Relaxed structures: AlSeAt

One point defect at a time was put into AlSeAt: Al-on-Se antisite; At vacancy; At interstitial. The perfect cell has 36 atoms. Its lattice was held, and the atoms relaxed.

AlSeAt (C2/m), relaxed in rVV10:
{"group": "C2/m", "cell": {"a": 15.068, "b": 4.01, "c": 7.159, "beta": 110.7}, "sites": [["Al", "4i", 0.1779, 0, 0.0572], ["At", "4i", 0.1041, 0, 0.3374], ["Se", "4i", 0.1459, 0.5, 0.835]]}

A neutral Al-on-Se antisite in AlSeAt (C2/m), 36-atom cell, spin-polarized, relaxed in rVV10:
36
Lattice="5.6511 6.0148 6.1598 -5.6511 6.0148 -6.1598 -9.3399 -6.0148 7.6754" pbc="T T T"
At -4.857 6.015 -3.961
At -8.454 2.043 -1.401
Se -5.062 4.017 -0.644
Al -2.608 4.019 -0.219
Al -2.608 8.011 -0.219
Al -4.978 2.018 0.844
Al -9.908 2.149 0.832
Al -4.933 6.015 0.856
Se -2.533 2.044 1.319
Se -2.473 6.015 1.266
Se -2.533 9.986 1.319
Al -12.414 0 1.773
At 0.902 4.011 2.149
At 0.902 8.019 2.149
Al -9.634 0 2.157
Se -9.988 4.194 2.184
At -6.579 -2.018 2.949
At -6.579 2.018 2.949
At -6.473 6.015 2.961
At -2.85 0 4.665
At -2.803 3.972 4.759
At -10.324 -2.028 5.366
At -10.324 2.028 5.366
Se 0.589 1.998 5.515
Se 0.607 6.015 5.538
Al 3.054 6.015 6.038
Se -6.919 0 6.289
Se -6.745 -4.023 6.39
Se -6.745 4.023 6.39
Al -4.468 0 6.725
Al -4.257 3.866 6.992
Al 0.673 3.997 7.004
Al -6.763 -1.991 7.807
Al -6.763 1.991 7.807
Se -4.337 1.821 8.343
At -4.587 0 11.739

A neutral At vacancy in AlSeAt (C2/m), 36-atom cell, spin-polarized, relaxed in rVV10:
35
Lattice="5.6511 6.0148 6.1598 -5.6511 6.0148 -6.1598 -9.3399 -6.0148 7.6754" pbc="T T T"
Se -4.989 4.029 -0.598
Al -2.549 4.011 -0.112
Al -2.549 8.019 -0.112
Al -10.072 1.991 0.637
Al -4.936 1.998 0.862
Al -4.906 6.015 0.911
Se -2.49 1.989 1.359
Se -2.454 6.015 1.379
Se -2.49 10.041 1.359
Al -12.542 0 1.7
Se -10.008 0 2.127
Se -9.988 4.01 2.126
At 0.948 3.793 2.163
At 0.948 8.236 2.163
At -6.541 -2.005 2.921
At -6.541 2.005 2.921
At -6.536 6.015 2.949
At -2.801 0 4.752
At -2.772 4.014 4.762
At -2.772 8.015 4.762
At -10.306 -1.997 5.484
At -10.306 1.997 5.484
Se 0.641 6.015 5.513
Se 0.662 1.986 5.562
Al 3.067 6.015 6.014
Se -6.837 -3.983 6.272
Se -6.878 0 6.342
Se -6.837 3.983 6.272
Al -4.422 0 6.801
Al -4.421 4.024 6.797
Al 0.715 4.017 7.022
Al -6.768 -2.025 7.782
Al -6.768 2.025 7.782
Se -4.336 2.005 8.286
At -4.572 0 11.706

A neutral At interstitial in AlSeAt (C2/m), 36-atom cell, spin-polarized, relaxed in rVV10:
{"group": "C2", "cell": {"a": 16.719, "b": 12.03, "c": 14.319, "beta": 122.54}, "sites": [["Al", "4c", 0.1628, 0.9935, 0.1353], ["Al", "4c", 0.1629, 0.3326, 0.1354], ["Al", "4c", 0.1728, 0.663, 0.15], ["Al", "4c", 0.1834, 0.9921, 0.6527], ["Al", "4c", 0.1834, 0.3339, 0.6527], ["Al", "4c", 0.2019, 0.663, 0.6672], ["At", "2b", 0, 0.6627, 0.5], ["At", "4c", 0.0874, 0.9809, 0.4337], ["At", "4c", 0.0875, 0.3451, 0.4337], ["At", "4c", 0.1042, 0.3323, 0.9254], ["At", "4c", 0.1042, 0.9937, 0.9254], ["At", "4c", 0.1053, 0.6631, 0.938], ["At", "4c", 0.1884, 0.6631, 0.4699], ["Se", "4c", 0.1233, 0.163, 0.2023], ["Se", "4c", 0.1391, 0.4956, 0.2265], ["Se", "4c", 0.1392, 0.8304, 0.2264], ["Se", "4c", 0.1515, 0.163, 0.7271], ["Se", "4c", 0.1631, 0.828, 0.7433], ["Se", "4c", 0.1633, 0.498, 0.7434]]}
